Relaxed structures: Cmcm Ca3VN3(010) on P63/mmc WSe2(0001)

2 cells of Ca3VN3(010) on 9 of WSe2(0001), with [10-1] along [11-20]; the film is strained by +0.9% and −1.9% in the plane and +0.4% along its normal. The learned potential PET-MAD placed the film on the substrate, for up to three pairs of terminations. DFT then relaxed up to 6 Å on each side of the interface, with the rest of the substrate held and the rest of the film rigid, and the same atoms of each slab alone.

The interface (60 Ca, 60 N, 72 Se, 20 V and 36 W atoms), relaxed in r2SCAN+rVV10:
248
Lattice="9.8979 0 0 -4.949 8.5719 0 0 0 64" pbc="T T F"
Se 1.656 0.946 7.227
Se 4.955 0.946 7.227
Se 8.255 0.946 7.227
Se 0.006 3.803 7.227
Se 3.306 3.803 7.227
Se 6.605 3.803 7.227
Se -1.643 6.66 7.227
Se 1.656 6.66 7.227
Se 4.955 6.66 7.227
W 0.004 1.898 8.89
W 3.303 1.898 8.89
W 6.602 1.898 8.89
W -1.646 4.755 8.89
W 1.653 4.755 8.89
W 4.953 4.755 8.89
W -3.296 7.613 8.89
W 0.004 7.613 8.89
W 3.303 7.613 8.89
Se 1.654 0.945 10.551
Se 4.953 0.945 10.551
Se 8.252 0.945 10.551
Se 0.004 3.802 10.551
Se 3.303 3.802 10.551
Se 6.603 3.802 10.551
Se -1.646 6.66 10.551
Se 1.653 6.66 10.551
Se 4.953 6.66 10.551
Se 0 1.905 13.867
Se 3.299 1.905 13.867
Se 6.599 1.905 13.867
Se -1.65 4.762 13.867
Se 1.65 4.762 13.867
Se 4.949 4.762 13.867
Se -3.299 7.619 13.867
Se 0 7.619 13.867
Se 3.299 7.619 13.867
W 1.65 0.952 15.533
W 4.949 0.952 15.533
W 8.248 0.952 15.533
W 0 3.81 15.533
W 3.299 3.81 15.533
W 6.599 3.81 15.533
W -1.65 6.667 15.533
W 1.65 6.667 15.533
W 4.949 6.667 15.533
Se 0 1.905 17.199
Se 3.299 1.905 17.199
Se 6.599 1.905 17.199
Se -1.65 4.762 17.199
Se 1.65 4.762 17.199
Se 4.949 4.762 17.199
Se -3.299 7.619 17.199
Se 0 7.619 17.199
Se 3.299 7.619 17.199
Se 1.65 0.952 20.408
Se 4.949 0.952 20.408
Se 8.248 0.952 20.408
Se 0 3.81 20.408
Se 3.299 3.81 20.408
Se 6.599 3.81 20.408
Se -1.65 6.667 20.408
Se 1.65 6.667 20.408
Se 4.949 6.667 20.408
W 0 1.905 22.075
W 3.299 1.905 22.075
W 6.599 1.905 22.075
W -1.65 4.762 22.075
W 1.65 4.762 22.075
W 4.949 4.762 22.075
W -3.299 7.619 22.075
W 0 7.619 22.075
W 3.299 7.619 22.075
Se 1.65 0.952 23.741
Se 4.949 0.952 23.741
Se 8.248 0.952 23.741
Se 0 3.81 23.741
Se 3.299 3.81 23.741
Se 6.599 3.81 23.741
Se -1.65 6.667 23.741
Se 1.65 6.667 23.741
Se 4.949 6.667 23.741
Se 6.606 0.002 26.984
Se -1.643 2.857 26.956
Se 1.649 2.871 26.963
Se 4.963 2.851 26.971
Se -3.284 5.717 26.968
Se 0.011 5.721 26.97
Se 3.31 5.723 26.979
Se -1.627 8.569 26.98
Se 4.949 8.567 26.971
W -0.006 1.913 28.63
W 3.294 1.919 28.625
W 6.623 1.911 28.646
W -1.633 4.753 28.631
W 1.644 4.772 28.64
W 4.97 4.757 28.631
W -3.293 7.622 28.632
W 3.297 7.632 28.649
W 0.024 7.607 28.662
Se 0.013 0.015 30.304
Se 3.311 0.016 30.292
Se 6.606 0.016 30.343
Se 4.95 2.845 30.298
Se -1.63 2.862 30.323
Se 1.642 2.858 30.298
Se -3.275 5.713 30.292
Se 0 5.7 30.335
Se 3.312 5.712 30.296
Ca 1.862 0.389 33.004
Ca 4.411 4.636 32.981
Ca 3.569 7.963 33.239
Ca 5.155 1.333 33.267
Ca 1.116 3.696 33.304
Ca -2.263 5.645 33.298
N -0.36 1.683 33.479
N 3.141 2.511 33.467
N 6.631 3.364 33.471
N 2.103 5.96 33.493
N 5.594 6.804 33.464
N -0.805 7.633 33.497
V 8.081 2.517 34.13
V 0.657 6.807 34.145
V 3.138 2.516 35.238
V 5.598 6.808 35.236
N 8.08 2.52 35.933
N -2.861 5.975 35.95
N 0.657 6.805 35.947
Ca 0.296 1.3 35.998
N 4.573 1.686 35.957
N 1.698 3.348 35.95
Ca 5.966 3.737 35.999
Ca 2.774 5.587 35.992
N 4.168 7.638 35.962
Ca -1.459 8.024 35.997
Ca 6.847 0.374 36.103
Ca -0.58 4.662 36.108
Ca 8.082 2.518 38.345
Ca 0.659 6.804 38.345
Ca 4.731 1.583 38.416
Ca 1.534 3.457 38.417
Ca -2.693 5.869 38.416
Ca 4.009 7.743 38.417
N 6.843 0.375 38.534
N 0.468 1.195 38.508
N 5.79 3.845 38.51
N -0.581 4.662 38.534
N 2.943 5.481 38.508
N -1.633 8.131 38.51
V 1.894 0.381 39.259
V 4.369 4.667 39.259
V 6.843 0.377 40.353
V -0.581 4.663 40.353
N 1.895 0.375 41.078
N 5.42 1.198 41.1
N 0.842 3.845 41.105
N 4.369 4.661 41.078
N -2.004 5.483 41.1
N 3.317 8.131 41.105
Ca -0.22 1.581 41.197
Ca 6.482 3.459 41.192
Ca 2.254 5.867 41.197
Ca -0.942 7.745 41.192
Ca 3.133 2.519 41.266
Ca 5.607 6.805 41.266
Ca 1.896 0.375 43.523
Ca 4.371 4.661 43.523
Ca 5.246 1.314 43.594
Ca 1.019 3.726 43.593
Ca -2.178 5.6 43.594
Ca 3.493 8.012 43.593
N -0.396 1.702 43.687
N 3.131 2.518 43.712
N 6.655 3.338 43.685
N 2.078 5.988 43.687
N 5.606 6.804 43.712
N -0.769 7.623 43.685
V 8.081 2.524 44.436
V 0.657 6.81 44.436
V 3.131 2.52 45.53
V 5.606 6.806 45.53
N 4.554 1.702 46.283
N 8.081 2.518 46.255
N 1.708 3.34 46.277
N -2.869 5.988 46.283
N 0.657 6.804 46.255
N 4.183 7.626 46.277
Ca 6.845 0.376 46.444
Ca 0.295 1.316 46.37
Ca 5.966 3.724 46.374
Ca -0.579 4.662 46.444
Ca 2.77 5.602 46.37
Ca -1.457 8.01 46.374
Ca 8.082 2.518 48.7
Ca 0.659 6.804 48.7
Ca 4.731 1.583 48.771
Ca 1.534 3.457 48.772
Ca -2.693 5.869 48.771
Ca 4.009 7.743 48.772
N 6.843 0.375 48.889
N 0.468 1.195 48.863
N 5.79 3.845 48.864
N -0.581 4.662 48.889
N 2.943 5.481 48.863
N -1.633 8.131 48.864
V 1.894 0.381 49.614
V 4.369 4.667 49.614
V 6.843 0.377 50.708
V -0.581 4.663 50.708
N 1.895 0.375 51.432
N 4.369 4.661 51.432
N 5.42 1.198 51.455
Ca 6.482 3.459 51.547
N 0.842 3.845 51.46
N -2.004 5.483 51.455
Ca -0.942 7.745 51.547
N 3.317 8.131 51.46
Ca -0.22 1.581 51.552
Ca 3.133 2.519 51.621
Ca 2.254 5.867 51.552
Ca 5.607 6.805 51.621
Ca 1.899 0.376 53.841
Ca 4.374 4.662 53.841
Ca 5.246 1.303 53.936
Ca 1.022 3.736 53.938
Ca -2.177 5.588 53.936
Ca 3.496 8.022 53.938
N -0.378 1.685 54.009
N 3.132 2.519 54.022
N 6.64 3.355 54.004
N 2.096 5.971 54.009
N 5.607 6.805 54.022
N -0.783 7.641 54.004
V 8.084 2.525 54.705
V 0.66 6.811 54.705
V 3.137 2.521 55.834
V 5.612 6.807 55.834
N 4.595 1.667 56.477
N 8.077 2.516 56.495
N 1.67 3.357 56.478
N -2.828 5.953 56.477
N 0.653 6.802 56.495
N 4.144 7.643 56.478
Ca 0.21 1.348 56.556
Ca 6.053 3.69 56.562
Ca 2.685 5.634 56.556
Ca -1.371 7.976 56.562
Ca 6.844 0.377 56.859
Ca -0.579 4.663 56.859

The strained slab of Cmcm Ca3VN3(010) alone (60 Ca, 60 N and 20 V atoms), relaxed in r2SCAN+rVV10:
140
Lattice="9.8979 0 0 -4.949 8.5719 0 0 0 38.4" pbc="T T F"
Ca 1.891 0.383 7.319
Ca 4.366 4.669 7.319
Ca 5.169 1.348 7.612
Ca 1.09 3.705 7.613
Ca -2.254 5.634 7.612
Ca 3.564 7.99 7.613
N -0.359 1.681 7.663
N 3.128 2.523 7.655
N 6.617 3.367 7.662
N 2.115 5.967 7.663
N 5.603 6.809 7.655
N -0.806 7.653 7.661
V 8.08 2.528 8.328
V 0.656 6.814 8.328
V 3.13 2.527 9.446
V 5.605 6.813 9.446
N 8.079 2.527 10.134
N 0.655 6.813 10.134
Ca 0.299 1.307 10.24
N 4.572 1.692 10.152
N 1.688 3.361 10.152
Ca 5.961 3.747 10.24
Ca 2.773 5.593 10.24
N -2.852 5.978 10.152
N 4.163 7.646 10.152
Ca -1.462 8.033 10.24
Ca 6.841 0.385 10.34
Ca -0.582 4.671 10.34
Ca 4.728 1.591 12.633
Ca 8.079 2.526 12.563
Ca 1.531 3.465 12.634
Ca -2.696 5.877 12.633
Ca 0.656 6.812 12.563
Ca 4.006 7.751 12.634
N 0.466 1.203 12.726
N 5.787 3.853 12.727
N 2.94 5.489 12.726
N -1.636 8.139 12.727
N 6.84 0.384 12.752
N -0.583 4.67 12.752
V 1.891 0.389 13.476
V 4.366 4.675 13.476
V 6.84 0.385 14.57
V -0.583 4.671 14.57
N 1.892 0.383 15.295
N 5.417 1.206 15.317
N 0.839 3.853 15.323
N 4.366 4.669 15.295
N -2.006 5.492 15.317
N 3.314 8.139 15.323
Ca -0.223 1.589 15.414
Ca 6.479 3.467 15.41
Ca 2.251 5.875 15.414
Ca -0.945 7.753 15.41
Ca 3.13 2.527 15.484
Ca 5.604 6.814 15.484
Ca 1.893 0.383 17.74
Ca 4.368 4.669 17.74
Ca 5.243 1.322 17.812
Ca 1.016 3.734 17.811
Ca -2.18 5.608 17.812
Ca 3.491 8.02 17.811
N -0.399 1.71 17.905
N 3.128 2.527 17.929
N 6.652 3.346 17.903
N 2.075 5.996 17.905
N 5.603 6.813 17.929
N -0.772 7.632 17.903
V 8.078 2.532 18.654
V 0.654 6.818 18.654
V 3.128 2.528 19.748
V 5.603 6.814 19.748
N 4.551 1.71 20.5
N 8.078 2.526 20.473
N 1.705 3.349 20.495
N -2.872 5.996 20.5
N 0.654 6.812 20.473
N 4.18 7.635 20.495
Ca 0.293 1.324 20.587
Ca 5.963 3.732 20.592
Ca 2.767 5.61 20.587
Ca -1.46 8.018 20.592
Ca 6.842 0.385 20.661
Ca -0.582 4.67 20.661
Ca 8.079 2.526 22.918
Ca 0.656 6.812 22.918
Ca 4.728 1.591 22.988
Ca 1.531 3.465 22.989
Ca -2.696 5.877 22.988
Ca 4.006 7.751 22.989
N 6.84 0.384 23.107
N 0.466 1.203 23.08
N 5.787 3.853 23.082
N -0.583 4.67 23.107
N 2.94 5.489 23.08
N -1.636 8.139 23.082
V 1.891 0.389 23.831
V 4.366 4.675 23.831
V 6.84 0.385 24.925
V -0.583 4.671 24.925
N 1.892 0.383 25.65
N 5.417 1.206 25.672
N 0.839 3.853 25.678
N 4.366 4.669 25.65
N -2.006 5.492 25.672
N 3.314 8.139 25.678
Ca -0.223 1.589 25.769
Ca 3.13 2.527 25.839
Ca 6.479 3.467 25.765
Ca 2.251 5.875 25.769
Ca 5.604 6.814 25.839
Ca -0.945 7.753 25.765
Ca 1.897 0.384 28.059
Ca 4.371 4.67 28.059
Ca 5.243 1.311 28.154
N -0.381 1.693 28.227
N 3.129 2.527 28.24
N 6.637 3.363 28.222
Ca 1.019 3.744 28.156
Ca -2.18 5.597 28.154
N 2.093 5.979 28.227
N 5.604 6.813 28.24
N -0.786 7.649 28.222
Ca 3.494 8.03 28.156
V 8.081 2.534 28.923
V 0.657 6.819 28.923
V 3.134 2.529 30.051
V 5.609 6.815 30.051
N 4.592 1.675 30.694
N 8.074 2.524 30.712
N 1.667 3.365 30.696
N -2.831 5.961 30.694
N 0.65 6.81 30.712
N 4.141 7.651 30.696
Ca 0.207 1.356 30.773
Ca 6.05 3.698 30.78
Ca 2.682 5.642 30.773
Ca -1.373 7.984 30.78
Ca 6.841 0.385 31.077
Ca -0.582 4.671 31.077
